Relaxed crystal structures

Cr2TiCN2 (P-3m1), relaxed in r2SCAN:
{"group": "P-3m1", "cell": {"a": 3.01, "c": 7.073}, "sites": [["Ti", "1a", 0, 0, 0], ["N", "2d", "1/3", "2/3", 0.1607], ["Cr", "2d", "2/3", "1/3", 0.3482], ["C", "1b", 0, 0, 0.5]]}

NaCr5C9Se8 (C2/m), relaxed in PBEsol:
{"group": "C2/m", "cell": {"a": 12.658, "b": 7.33, "c": 16.926, "beta": 88.68}, "sites": [["Na", "4i", 0.6617, 0, 0.1527], ["Cr", "4f", 0.25, 0.25, 0.5], ["Cr", "4i", -0.0052, 0, 0.3413], ["Cr", "4i", 0.4948, 0, 0.3412], ["Cr", "8j", 0.2689, 0.249, 0.336], ["Se", "4i", 0.1721, 0, 0.4169], ["Se", "4i", 0.6724, 0, 0.4168], ["Se", "8j", 0.4225, 0.25, 0.4257], ["Se", "4i", 0.8439, 0, 0.2525], ["Se", "4i", 0.3434, 0, 0.2523], ["Se", "8j", 0.0914, 0.2474, 0.2677], ["C", "4i", 0.1109, 0, 0.0001], ["C", "4i", 0.2221, 0, 0.0003], ["C", "4i", 0.4444, 0, 0.0003], ["C", "8j", 0.111, 0.3331, -0.0002], ["C", "8j", 0.2223, 0.3334, -0.0003], ["C", "8j", 0.4445, 0.3336, 0]]}

NaCr5C9Se8 (C2/m), relaxed in LDA:
{"group": "C2/m", "cell": {"a": 12.551, "b": 7.27, "c": 16.032, "beta": 88.59}, "sites": [["Na", "4i", 0.6617, 0, 0.1471], ["Cr", "4f", 0.25, 0.25, 0.5], ["Cr", "4i", -0.0067, 0, 0.3376], ["Cr", "4i", 0.493, 0, 0.3366], ["Cr", "8j", 0.2723, 0.2489, 0.3327], ["Se", "4i", 0.1729, 0, 0.4137], ["Se", "4i", 0.673, 0, 0.4131], ["Se", "8j", 0.4239, 0.2494, 0.4257], ["Se", "4i", 0.8455, 0, 0.2437], ["Se", "4i", 0.3437, 0, 0.2429], ["Se", "8j", 0.0921, 0.2457, 0.2618], ["C", "4i", 0.1108, 0, 0.0003], ["C", "4i", 0.222, 0, 0.0015], ["C", "4i", 0.4443, 0, 0.0012], ["C", "8j", 0.111, 0.333, -0.0013], ["C", "8j", 0.2223, 0.3333, -0.0012], ["C", "8j", 0.4445, 0.3337, 0.0001]]}
